Relaxed structures: Fd-3m ZnAl2S4(110) on P-4m2 InGaP2(100) [zincblende (110)]

1 cell of ZnAl2S4(110) on 3 of InGaP2(100), with [1-10] along [011]; the film is strained by −0.9% and −2.2% in the plane and +1.3% along its normal. The learned potential PET-MAD placed the film on the substrate, for up to three pairs of terminations. DFT then relaxed up to 6 Å on each side of the interface, with the rest of the substrate held and the rest of the film rigid, and the same atoms of each slab alone.

The interface (24 Al, 18 Ga, 18 In, 36 P, 48 S and 12 Zn atoms), relaxed in r2SCAN+rVV10:
156
Lattice="3.9847 5.7092 0 -7.9693 5.7092 0 0 0 60.48" pbc="T T F"
P -0.005 1.449 7.33
P -3.989 7.159 7.33
P -0.005 7.159 7.33
Ga -1.996 2.497 8.025
Ga -5.981 8.206 8.025
Ga -1.996 8.206 8.025
In 0.002 0.016 9.467
In -3.983 5.725 9.467
In 0.002 5.725 9.467
P -1.992 4.179 9.642
P 1.992 4.179 9.642
P -1.992 9.888 9.642
P 0.002 1.523 11.551
Ga -1.99 2.837 11.616
P -3.983 7.232 11.551
P 0.002 7.232 11.551
Ga -5.975 8.547 11.616
Ga -1.99 8.547 11.616
In 0 0 13.574
P -1.992 4.161 13.574
P 1.992 4.161 13.574
In -3.985 5.709 13.574
In 0 5.709 13.574
P -1.992 9.87 13.574
P 0 1.548 15.566
Ga -1.992 2.855 15.566
Ga 1.992 2.855 15.566
P -3.985 7.257 15.566
P 0 7.257 15.566
Ga -1.992 8.564 15.566
In 0 0 17.559
P -1.992 4.161 17.559
P 1.992 4.161 17.559
In -3.985 5.709 17.559
In 0 5.709 17.559
P -1.992 9.87 17.559
P 0 1.548 19.551
Ga -1.992 2.855 19.551
Ga 1.992 2.855 19.551
P -3.985 7.257 19.551
P 0 7.257 19.551
Ga -1.992 8.564 19.551
In 0 0 21.543
P -1.992 4.161 21.543
P 1.992 4.161 21.543
In -3.985 5.709 21.543
In 0 5.709 21.543
P -1.992 9.87 21.543
P 0 1.548 23.536
Ga -1.992 2.855 23.536
Ga 1.992 2.855 23.536
P -3.985 7.257 23.536
P 0 7.257 23.536
Ga -1.992 8.564 23.536
P 1.981 4.147 25.533
P -1.994 4.157 25.509
In -3.999 5.719 25.543
In -0.002 5.709 25.508
P -1.993 9.852 25.528
In -3.981 11.401 25.525
Ga -1.908 2.759 27.424
P -4.012 7.302 27.535
P -0.012 7.343 27.485
P 0.038 1.457 27.571
Ga 1.959 2.89 27.568
Ga -2.042 8.656 27.594
In 0.138 5.463 29.059
P -2.009 4.189 29.274
In -4.171 5.544 29.292
In -4.025 11.197 29.499
P 1.952 3.949 29.69
P -2.035 9.657 29.707
S -0.594 1.467 31.515
Al -1.508 3.637 31.49
S -3.415 5.735 31.737
S -0.353 5.086 32.842
Zn 1.686 6.215 32.913
S -4.783 8.679 33.023
Zn 1.223 1.798 33.106
S -6.592 5.244 33.069
S -2.856 2.849 33.169
Al -4.584 4.37 33.323
Al -3.235 7.17 33.405
S -1.748 8.385 34.655
Al -1.518 4.111 34.82
Al -3.706 9.877 34.813
S -3.497 5.529 34.971
S 2.38 5.55 35.046
S 0.283 2.653 35.072
Al -0.679 1.256 36.702
S -2.534 2.787 36.664
Al 1.346 4.101 36.675
S -6.777 5.44 36.687
S -0.646 5.378 36.657
Zn -0.689 7.675 36.654
S -4.616 8.569 36.675
Zn -4.7 6.303 36.807
S 0.28 2.718 38.334
S 2.389 5.493 38.333
Al -1.654 4.105 38.475
Al -3.647 9.815 38.477
S -3.587 5.492 38.618
S -1.712 8.427 38.62
Zn 1.309 1.973 40.263
S -2.625 2.825 40.264
Al -4.642 4.105 40.264
S -6.655 5.386 40.263
S -0.79 5.46 40.263
Zn 1.36 6.239 40.265
Al -2.65 6.959 40.263
S -4.509 8.458 40.263
S -3.588 5.493 41.908
S -1.712 8.427 41.908
Al -1.654 4.106 42.052
Al -3.647 9.815 42.05
S 0.28 2.718 42.194
S 2.39 5.492 42.193
Al -0.658 1.249 43.838
S -2.517 2.748 43.838
Al 1.334 4.105 43.839
S -0.678 5.386 43.838
S -6.767 5.46 43.838
Zn -4.617 6.239 43.839
Zn -0.683 7.683 43.838
S -4.617 8.534 43.839
S 0.28 2.718 45.483
S 2.389 5.493 45.483
Al -1.654 4.105 45.625
Al -3.647 9.815 45.627
S -3.587 5.492 45.768
S -1.712 8.427 45.769
Zn 1.237 6.33 47.283
S -2.602 2.86 47.447
Al -4.624 4.064 47.407
S -6.625 5.408 47.372
S -0.807 5.422 47.446
Al -2.6 6.951 47.409
S -4.526 8.415 47.373
Zn 1.239 2.021 47.463
S -3.534 5.45 49.033
S 2.397 5.475 49.121
S -1.719 8.434 49.098
Al -3.625 9.799 49.069
S 0.249 2.732 49.468
Al -1.661 4.096 49.463
Zn -4.829 6.402 50.486
Al -0.949 1.155 50.839
Al 1.308 4.402 50.841
S -6.828 5.588 50.86
S -4.762 8.562 50.854
S -2.541 2.705 51.13
S -0.671 5.414 51.121
Zn -0.808 7.766 51.331
Al -3.534 9.735 52.369
S 2.529 5.374 52.663
S -1.923 8.579 53.175

The strained slab of Fd-3m ZnAl2S4(110) alone (24 Al, 48 S and 12 Zn atoms), relaxed in r2SCAN+rVV10:
84
Lattice="3.9847 5.7092 0 -7.9693 5.7092 0 0 0 35.84" pbc="T T F"
S 0.075 2.854 6.808
S -3.453 5.372 7.3
Al -1.542 4.022 7.595
Zn 1.2 2.037 8.649
S -6.656 5.395 8.837
S -4.526 8.414 8.832
S -2.777 2.842 9.103
Al -4.667 4.392 9.113
S -0.848 5.588 9.1
Al -2.933 6.857 9.115
Zn 1.173 6.38 9.438
S -1.744 8.436 10.497
Al -3.654 9.799 10.514
S -3.584 5.472 10.828
S 0.273 2.719 10.862
Al -1.641 4.084 10.888
S 2.438 5.445 10.937
S -6.785 5.42 12.524
Zn -0.746 7.714 12.509
S -4.597 8.563 12.523
Al -0.611 1.24 12.556
S -2.535 2.706 12.59
Al 1.347 4.058 12.559
S -0.657 5.397 12.589
Zn -4.73 6.318 12.676
S 0.279 2.711 14.202
S 2.388 5.486 14.201
Al -1.656 4.098 14.344
Al -3.648 9.808 14.346
S -3.588 5.485 14.487
S -1.713 8.42 14.488
Zn 1.308 1.967 16.132
S -2.626 2.819 16.133
Al -4.644 4.098 16.133
S -6.656 5.379 16.132
S -0.791 5.454 16.132
Zn 1.359 6.232 16.133
Al -2.651 6.952 16.131
S -4.51 8.451 16.132
S -3.589 5.486 17.776
S -1.713 8.42 17.777
Al -1.655 4.099 17.921
Al -3.648 9.808 17.919
S 0.279 2.711 18.063
S 2.389 5.485 18.061
Al -0.659 1.243 19.706
S -2.518 2.742 19.706
Al 1.333 4.098 19.707
S -0.679 5.379 19.707
S -6.768 5.454 19.707
Zn -4.618 6.232 19.708
Zn -0.684 7.676 19.707
S -4.619 8.528 19.708
S 0.279 2.711 21.352
S 2.388 5.486 21.351
Al -1.656 4.098 21.494
Al -3.648 9.808 21.496
S -3.588 5.485 21.636
S -1.713 8.42 21.638
S -6.626 5.402 23.241
Zn 1.236 6.324 23.151
S -4.527 8.408 23.241
Zn 1.238 2.014 23.331
S -2.603 2.853 23.316
Al -4.625 4.058 23.276
S -0.808 5.415 23.315
Al -2.601 6.944 23.277
S -3.535 5.443 24.901
Al -3.627 9.792 24.938
S 2.396 5.468 24.99
S -1.721 8.428 24.966
S 0.248 2.725 25.337
Al -1.662 4.089 25.332
Zn -4.83 6.395 26.355
Al -0.951 1.148 26.708
Al 1.306 4.396 26.71
S -6.829 5.582 26.729
S -4.763 8.555 26.722
S -2.542 2.698 26.998
S -0.672 5.407 26.989
Zn -0.809 7.759 27.199
Al -3.535 9.728 28.238
S 2.527 5.367 28.532
S -1.925 8.573 29.044

The interface (24 Al, 18 Ga, 18 In, 36 P, 48 S and 12 Zn atoms), relaxed in r2SCAN+rVV10:
156
Lattice="3.9847 5.7092 0 -7.9693 5.7092 0 0 0 60.48" pbc="T T F"
P -1.998 3.951 7.275
P 1.987 3.951 7.275
P -1.998 9.66 7.275
In -3.991 5.305 7.842
In -0.006 5.305 7.842
In -3.991 11.014 7.842
P 0.001 1.534 9.415
Ga -1.99 2.845 9.385
P -3.984 7.243 9.415
P 0.001 7.243 9.415
Ga -5.975 8.554 9.385
Ga -1.99 8.554 9.385
P -1.993 4.134 11.414
P 1.992 4.134 11.414
In -3.984 5.697 11.447
In 0.001 5.697 11.447
P -1.993 9.843 11.414
In -3.984 11.406 11.447
P 0 1.548 13.416
Ga -1.992 2.855 13.416
Ga 1.992 2.855 13.416
P -3.985 7.257 13.416
P 0 7.257 13.416
Ga -1.992 8.564 13.416
In 0 0 15.408
P -1.992 4.161 15.408
P 1.992 4.161 15.408
In -3.985 5.709 15.408
In 0 5.709 15.408
P -1.992 9.87 15.408
P 0 1.548 17.4
Ga -1.992 2.855 17.4
Ga 1.992 2.855 17.4
P -3.985 7.257 17.4
P 0 7.257 17.4
Ga -1.992 8.564 17.4
In 0 0 19.392
P -1.992 4.161 19.392
P 1.992 4.161 19.392
In -3.985 5.709 19.392
In 0 5.709 19.392
P -1.992 9.87 19.392
P 0 1.548 21.385
Ga -1.992 2.855 21.385
Ga 1.992 2.855 21.385
P -3.985 7.257 21.385
P 0 7.257 21.385
Ga -1.992 8.564 21.385
In 0 0 23.377
P -1.992 4.161 23.377
P 1.992 4.161 23.377
In -3.985 5.709 23.377
In 0 5.709 23.377
P -1.992 9.87 23.377
Ga -5.981 8.537 25.308
Ga -1.961 8.536 25.327
P -0.012 1.542 25.383
Ga -2.015 2.871 25.385
P -3.979 7.248 25.409
P 0.011 7.22 25.403
P 1.955 4.225 27.235
P -1.903 9.866 27.301
In -3.93 11.309 27.314
P -2.014 4.194 27.376
In -3.955 5.787 27.515
In -0.049 5.779 27.518
Ga -5.861 8.267 28.813
Ga -1.942 8.241 28.982
P 0.007 1.56 29.198
Ga -2.118 2.729 29.231
P -0.039 7.105 29.666
P -3.959 7.257 29.656
S -1.475 3.258 31.409
Al -0.022 1.383 31.526
S -6.099 5.54 31.581
S 1.16 2.542 33.15
Zn -3.036 3.57 33.092
S 3.079 5.65 33.12
S -2.967 5.852 33.071
S -1.135 8.396 33.085
Al -4.987 6.725 33.302
Al -2.761 9.951 33.344
Zn 1.07 4.753 33.469
S -3.952 8.447 34.718
Al -2.009 7.071 34.791
Al -0.054 1.353 34.971
S -6.096 5.67 35.019
S -1.95 2.734 35.062
S -0.109 5.668 35.1
S 0.847 2.715 36.732
Al -1.043 4.197 36.737
S -2.864 5.723 36.716
S 2.969 5.771 36.735
Al 0.972 7.07 36.733
S -1.048 8.294 36.717
Zn -4.948 9.174 36.702
Zn -4.934 4.842 36.848
S -1.957 2.73 38.381
S -0.081 5.664 38.38
Al -0.022 1.343 38.523
Al -2.015 7.051 38.525
S -6.059 5.665 38.665
S -3.949 8.44 38.667
S 0.949 2.623 40.311
Zn -2.986 3.474 40.311
Zn 0.948 4.918 40.312
S 3.098 5.697 40.311
S -2.991 5.772 40.31
Al -5.003 7.053 40.311
S -1.152 8.409 40.31
Al -3.011 9.908 40.31
S -6.058 5.664 41.955
S -3.949 8.44 41.956
Al -0.022 1.342 42.099
Al -2.014 7.052 42.098
S -1.956 2.73 42.242
S -0.082 5.665 42.24
S 0.84 2.7 43.885
Al -1.019 4.199 43.885
Zn -5.029 4.918 43.887
S -2.879 5.697 43.886
S 2.986 5.772 43.885
Al 0.974 7.053 43.886
S -1.044 8.332 43.886
Zn -4.978 9.184 43.886
S -1.957 2.73 45.531
S -0.081 5.664 45.53
Al -0.022 1.343 45.672
Al -2.015 7.051 45.674
S -6.059 5.665 45.815
S -3.949 8.44 45.817
Zn 1.071 4.827 47.33
S -3.021 5.749 47.419
S -1.135 8.452 47.42
S 0.925 2.588 47.494
Zn -2.915 3.427 47.51
S 3.115 5.735 47.493
Al -5.022 7.093 47.455
Al -3.062 9.915 47.456
S -6.112 5.707 49.08
Al -2.036 7.067 49.116
S -3.942 8.432 49.145
S -0.089 5.682 49.168
Al -0.016 1.352 49.51
S -1.925 2.716 49.516
Zn -4.817 4.755 50.534
Al -0.727 4.293 50.886
S -2.818 5.569 50.908
Al 1 6.755 50.889
S -0.9 8.305 50.901
S 0.865 2.743 51.177
S 2.979 5.743 51.168
Zn -4.853 9.1 51.378
Al -2.127 7.131 52.416
S -0.22 5.783 52.71
S -3.738 8.287 53.222
